Relaxed structures: P63/mmc Ti2AlN(0001) on I4/mmm NbGa3(112)

10 cells of Ti2AlN(0001) on 3 of NbGa3(112), with [1-100] along [1-10]; the film is strained by +3.7% and +2.9% in the plane and −1.6% along its normal. The learned potential PET-MAD placed the film on the substrate, for up to three pairs of terminations. DFT then relaxed up to 6 Å on each side of the interface, with the rest of the substrate held and the rest of the film rigid, and the same atoms of each slab alone.

The interface (20 Al, 54 Ga, 20 N, 18 Nb and 40 Ti atoms), relaxed in r2SCAN+rVV10:
152
Lattice="0 5.3442 0 -15.3025 0 0 0 0 38.4" pbc="T T F"
Ga -12.089 5.339 6.574
Ga -6.988 5.339 6.574
Ga -1.887 5.339 6.574
Ga -14.645 1.387 6.929
Ga -9.544 1.387 6.929
Ga -4.443 1.387 6.929
Ga -14.646 3.962 6.935
Ga -9.546 3.962 6.935
Ga -4.445 3.962 6.935
Nb -12.067 2.669 7.098
Nb -6.966 2.669 7.098
Nb -1.865 2.669 7.098
Ga -13.231 1.311 9.21
Ga -8.13 1.311 9.21
Ga -3.029 1.311 9.21
Ga -10.61 2.669 9.246
Ga -5.509 2.669 9.246
Ga -0.408 2.669 9.246
Ga -13.229 4.025 9.213
Ga -8.128 4.025 9.213
Ga -3.027 4.025 9.213
Nb -10.703 5.342 9.234
Nb -5.602 5.342 9.234
Nb -0.501 5.342 9.234
Ga -14.401 0 11.523
Ga -9.3 0 11.523
Ga -4.199 0 11.523
Ga -11.851 1.336 11.523
Ga -6.75 1.336 11.523
Ga -1.649 1.336 11.523
Nb -14.401 2.672 11.523
Nb -9.3 2.672 11.523
Nb -4.199 2.672 11.523
Ga -11.851 4.008 11.523
Ga -6.75 4.008 11.523
Ga -1.649 4.008 11.523
Nb -13.017 0.008 13.793
Nb -7.915 0.005 13.774
Ga -10.484 1.343 13.768
Ga -5.351 1.331 13.803
Ga -0.261 1.324 13.826
Ga -13.041 2.68 13.84
Ga -7.93 2.68 13.807
Ga -10.459 4.024 13.805
Ga -5.356 4.01 13.791
Ga -0.276 4.01 13.802
Nb -2.806 5.341 13.808
Ga -2.823 2.668 13.853
Ga -9.126 1.359 15.992
Nb -6.505 2.681 16.043
Ga -11.71 0.032 16.098
Nb -11.594 2.697 16.094
Nb -1.4 2.672 16.134
Ga -14.228 4.025 16.081
Ga -9.076 4.012 16.135
Ga -4.021 3.995 16.104
Ga -6.605 5.341 16.07
Ga -1.529 0.005 16.165
Ga -3.996 1.349 16.169
Ga -14.182 1.372 16.165
Ga -7.786 1.372 18.104
Ga -12.829 3.95 18.205
Nb -5.218 0.025 18.305
Nb -10.264 0.09 18.283
Ga -2.607 3.87 18.306
Nb -0.036 0.044 18.355
Ga -12.72 1.279 18.549
Ga -2.75 1.2 18.564
Ga -10.326 2.795 18.641
Ga -7.779 4.128 18.557
Ga -5.581 2.701 18.657
Ga -0.214 2.687 18.72
Ti -7.834 1.613 20.696
Ti -12.401 4.35 20.73
Ti -14.023 1.619 20.831
Ti -4.728 1.552 20.809
Ti -9.393 4.26 20.787
Ti -6.25 4.27 20.817
Ti -3.26 4.365 20.762
Ti -10.92 1.542 20.851
Ti -1.639 1.641 20.912
Ti -0.181 4.294 20.883
N -12.451 0.728 21.942
N -9.353 0.697 21.91
N -6.298 0.717 21.9
N -13.931 3.407 21.904
N -10.901 3.383 21.918
N -7.825 3.356 21.918
N -4.752 3.389 21.914
N -1.732 3.412 21.944
N -3.209 0.737 21.957
N -0.169 0.724 22.017
Ti -9.346 2.488 23.041
Ti -6.303 2.485 23.04
Ti -7.826 5.168 23.034
Ti -12.426 2.517 23.053
Ti -3.25 2.519 23.066
Ti -0.172 2.527 23.108
Ti -13.932 5.175 23.07
Ti -10.901 5.156 23.051
Ti -4.751 5.171 23.061
Ti -1.718 5.173 23.089
Al -13.948 1.605 25.271
Al -10.887 1.605 25.271
Al -7.827 1.605 25.271
Al -4.766 1.605 25.271
Al -1.706 1.605 25.271
Al -12.418 4.277 25.271
Al -9.357 4.277 25.271
Al -6.297 4.277 25.271
Al -3.236 4.277 25.271
Al -0.176 4.277 25.271
Ti -12.42 2.497 27.453
Ti -9.359 2.497 27.453
Ti -6.299 2.497 27.453
Ti -3.238 2.497 27.453
Ti -0.178 2.497 27.453
Ti -13.95 5.17 27.453
Ti -10.89 5.17 27.453
Ti -7.829 5.17 27.453
Ti -4.769 5.17 27.453
Ti -1.708 5.17 27.453
N -12.42 0.718 28.57
N -9.36 0.718 28.57
N -6.299 0.718 28.57
N -3.239 0.718 28.57
N -0.178 0.718 28.57
N -13.95 3.39 28.57
N -10.89 3.39 28.57
N -7.829 3.39 28.57
N -4.769 3.39 28.57
N -1.708 3.39 28.57
Ti -13.949 1.606 29.71
Ti -10.889 1.606 29.71
Ti -7.828 1.606 29.71
Ti -4.768 1.606 29.71
Ti -1.707 1.606 29.71
Ti -12.419 4.278 29.71
Ti -9.359 4.278 29.71
Ti -6.298 4.278 29.71
Ti -3.238 4.278 29.71
Ti -0.177 4.278 29.71
Al -12.415 2.501 31.909
Al -9.355 2.501 31.909
Al -6.294 2.501 31.909
Al -3.234 2.501 31.909
Al -0.173 2.501 31.909
Al -13.945 5.173 31.909
Al -10.885 5.173 31.909
Al -7.824 5.173 31.909
Al -4.764 5.173 31.909
Al -1.703 5.173 31.909

The strained slab of P63/mmc Ti2AlN(0001) alone (20 Al, 20 N and 40 Ti atoms), relaxed in r2SCAN+rVV10:
80
Lattice="0 5.3442 0 -15.3025 0 0 0 0 25.6" pbc="T T F"
Ti -10.883 1.63 7.25
Ti -7.823 1.63 7.25
Ti -9.353 4.302 7.25
Ti -13.944 1.63 7.25
Ti -4.763 1.63 7.25
Ti -1.702 1.63 7.25
Ti -12.414 4.302 7.25
Ti -6.293 4.302 7.25
Ti -3.232 4.302 7.25
Ti -0.172 4.302 7.25
N -12.414 0.74 8.332
N -9.353 0.74 8.332
N -6.293 0.74 8.332
N -3.232 0.74 8.332
N -0.172 0.74 8.332
N -13.944 3.412 8.332
N -10.883 3.412 8.332
N -7.823 3.412 8.332
N -4.763 3.412 8.332
N -1.702 3.412 8.332
Ti -12.414 2.522 9.469
Ti -9.353 2.522 9.469
Ti -6.293 2.522 9.469
Ti -3.232 2.522 9.469
Ti -0.172 2.522 9.469
Ti -13.944 5.194 9.469
Ti -10.883 5.194 9.469
Ti -7.823 5.194 9.469
Ti -4.762 5.194 9.469
Ti -1.702 5.194 9.469
Al -13.943 1.626 11.685
Al -10.883 1.626 11.685
Al -7.822 1.626 11.685
Al -4.761 1.626 11.685
Al -1.701 1.626 11.685
Al -12.413 4.298 11.685
Al -9.352 4.298 11.685
Al -6.292 4.298 11.685
Al -3.231 4.298 11.685
Al -0.171 4.298 11.685
Ti -12.415 2.519 13.867
Ti -9.354 2.519 13.867
Ti -6.294 2.519 13.867
Ti -3.233 2.519 13.867
Ti -0.173 2.519 13.867
Ti -13.945 5.191 13.867
Ti -10.885 5.191 13.867
Ti -7.824 5.191 13.867
Ti -4.764 5.191 13.867
Ti -1.703 5.191 13.867
N -12.415 0.74 14.984
N -9.355 0.74 14.984
N -6.294 0.74 14.984
N -3.234 0.74 14.984
N -0.173 0.74 14.984
N -13.945 3.412 14.984
N -10.885 3.412 14.984
N -7.824 3.412 14.984
N -4.764 3.412 14.984
N -1.704 3.412 14.984
Ti -13.945 1.628 16.123
Ti -10.884 1.628 16.123
Ti -7.824 1.628 16.123
Ti -4.763 1.628 16.123
Ti -1.703 1.628 16.123
Ti -12.414 4.3 16.123
Ti -9.354 4.3 16.123
Ti -6.293 4.3 16.123
Ti -3.233 4.3 16.123
Ti -0.172 4.3 16.123
Al -12.41 2.522 18.323
Al -9.35 2.522 18.323
Al -6.289 2.522 18.323
Al -3.229 2.522 18.323
Al -0.168 2.522 18.323
Al -13.941 5.195 18.323
Al -10.88 5.195 18.323
Al -7.82 5.195 18.323
Al -4.759 5.195 18.323
Al -1.699 5.195 18.323
